Relaxed structures: Co2Si on Ga2AsP(110)

The contact is strained to fit the semiconductor's face, in one or more orientations, and the learned potential PET-MAD chose the terminations. DFT then relaxed each cell, with the semiconductor's middle held.

A periodic cell with two interfaces (As21Co63Ga45P24Si32), relaxed in r2SCAN:
185
Lattice="3.9304 5.5612 0 -7.8608 5.5612 0 1.446 -2.5386 44.5637" pbc="T T T"
Ga -1.965 2.732 0
As -3.93 4.171 0
As 0 4.171 0
Ga -5.896 8.293 0
Ga -1.965 8.293 0
As -3.93 9.732 0
Ga 0 0.049 1.965
P -1.965 1.39 1.965
Ga -3.93 5.61 1.965
Ga 0 5.61 1.965
P -5.896 6.951 1.965
P -1.965 6.951 1.965
Ga -1.965 2.732 3.931
Ga 1.965 2.732 3.931
As -3.93 4.171 3.931
As 0 4.171 3.931
Ga -1.965 8.293 3.931
As -3.93 9.732 3.931
Ga -0.002 0.041 5.893
P -1.961 1.391 5.91
Ga -3.923 5.604 5.891
Ga 0.001 5.607 5.905
P -5.893 6.939 5.878
P -1.965 6.954 5.894
Ga 1.961 2.737 7.814
As -3.921 4.154 7.844
Ga -1.953 2.728 7.891
As 0.011 4.178 7.88
Ga -1.959 8.285 7.865
As -3.934 9.73 7.862
P -5.89 6.899 9.726
Ga -0.03 0.089 9.799
Ga -3.917 5.595 9.786
P -1.921 6.885 9.792
P -1.963 1.459 9.918
Ga 0.066 5.585 9.874
As -3.935 9.627 11.64
Ga 1.908 2.633 11.655
Ga -1.938 8.233 11.716
As -4.005 4.279 11.807
As 0.053 4.195 11.886
Ga -2.034 2.819 11.954
Ga -4.103 5.803 13.733
Ga 1.442 4.913 13.83
P 1.7 1.69 13.884
Ga -3.432 10.218 13.902
P -2.744 1.8 14.012
P -2.123 7.469 13.992
Co 1.033 3.271 15.493
Co -0.466 7.618 15.467
Co -5.923 5.602 15.557
Co -2.537 6.042 15.601
Co -1.902 2.835 15.727
Co -2.769 8.651 15.664
Si -0.148 1.366 15.77
Si -4.005 4.26 15.77
Co 3.228 4.722 15.84
Si -0.716 4.762 15.783
Si -4.798 7.719 15.835
Co 1.22 5.988 15.877
Co 1.385 1.704 17.539
Si 0.809 -0.525 17.56
Si -3.135 2.203 17.602
Co -5.175 3.73 17.592
Co -2.566 4.434 17.623
Si 1.607 4.491 17.588
Co -0.653 6.008 17.62
Co -4.349 6.093 17.552
Si -2.428 7.339 17.584
Co -1.187 0.993 17.692
Co -0.375 3.34 17.665
Co 3.472 3.15 17.769
Si 0.01 1.586 19.519
Co -1.999 2.72 19.503
Co 1.457 3.333 19.503
Si -3.956 4.328 19.489
Si -0.791 4.67 19.504
Co 3.36 4.889 19.534
Co -5.927 5.507 19.47
Co 1.151 5.934 19.498
Co -2.55 6.139 19.505
Si -4.675 7.386 19.545
Co -0.592 7.636 19.515
Co -2.737 8.738 19.579
Si 0.818 -0.654 21.388
Co -1.152 0.999 21.384
Co 1.404 1.607 21.395
Si -3.132 2.137 21.391
Co 3.312 3.127 21.399
Co -0.347 3.314 21.374
Co -5.054 3.768 21.403
Co -2.528 4.395 21.381
Si 1.575 4.628 21.379
Co -0.616 5.905 21.399
Co -4.281 6.078 21.407
Si -2.354 7.396 21.405
Si -0.015 1.558 23.252
Co -1.976 2.708 23.264
Co 1.413 3.37 23.269
Si -3.916 4.349 23.27
Si -0.752 4.633 23.281
Co 3.331 4.863 23.26
Co -5.905 5.485 23.26
Co 1.174 5.954 23.287
Co -2.48 6.128 23.279
Si -4.699 7.43 23.278
Co -0.58 7.646 23.29
Co -2.767 8.719 23.283
Co 1.401 1.655 25.044
Si 0.762 -0.668 25.087
Co -2.539 4.391 25.123
Co -4.253 6.101 25.126
Co -1.136 1.009 25.174
Si -3.112 2.155 25.165
Co 3.349 3.101 25.196
Co -0.334 3.311 25.179
Co -5.078 3.788 25.15
Si 1.605 4.602 25.196
Co -0.578 5.892 25.177
Si -2.342 7.369 25.205
Co 1.866 0.205 26.806
Co -0.607 7.599 26.99
Si -0.072 1.644 27.082
Co -2.016 2.885 27.091
Co 1.547 3.23 27.075
Si -0.584 4.642 27.051
Co 3.39 4.887 27.084
Co -2.539 5.87 27.066
Co 1.259 6.007 27.096
Si -4.466 7.419 27.109
Co -2.634 8.815 27.088
Si -4.177 4.306 27.18
Si 1.023 -0.461 28.769
Si -3.108 2.08 28.859
Si 1.702 4.586 28.897
Co -0.663 5.986 28.896
Si -2.624 7.059 28.926
Co -0.212 3.444 29.019
Co -4.662 5.899 28.953
Co -1.005 0.991 29.07
Co 3.652 3.151 29.089
Co -5.081 3.298 29.189
Co -2.669 4.371 29.38
Ga 1.562 1.968 29.855
P 3.304 4.88 30.59
P -4.355 4.699 30.729
P -0.862 4.791 30.651
Ga -1.626 2.524 30.793
Ga -2.641 8.685 30.988
As 1.443 1.683 32.545
Ga -0.545 5.807 32.767
Ga -0.456 0.186 32.878
As -2.44 1.616 32.854
Ga -4.528 5.755 32.852
As -2.551 7.208 32.879
Ga 1.436 3.031 34.609
P -0.497 4.434 34.719
Ga -2.465 3.114 34.761
P -4.456 4.4 34.781
P 3.411 4.362 34.772
Ga -2.482 8.626 34.831
As 1.437 1.636 36.642
Ga -0.524 0.188 36.705
As -2.477 1.641 36.704
Ga -0.501 5.747 36.707
Ga -4.464 5.755 36.723
As -2.479 7.164 36.752
Ga 1.445 3.052 38.64
Ga -2.483 3.071 38.669
P -4.453 4.412 38.683
P -0.511 4.406 38.673
P 3.407 4.41 38.671
Ga -2.486 8.633 38.682
Ga -0.519 0.193 40.633
As -2.484 1.633 40.633
As 1.446 1.633 40.633
Ga -4.45 5.754 40.633
Ga -0.519 5.754 40.633
As -2.484 7.194 40.633
Ga -2.484 3.072 42.598
Ga 1.446 3.072 42.598
P -4.45 4.413 42.598
P -0.519 4.413 42.598
P 3.411 4.413 42.598
Ga -2.484 8.633 42.598
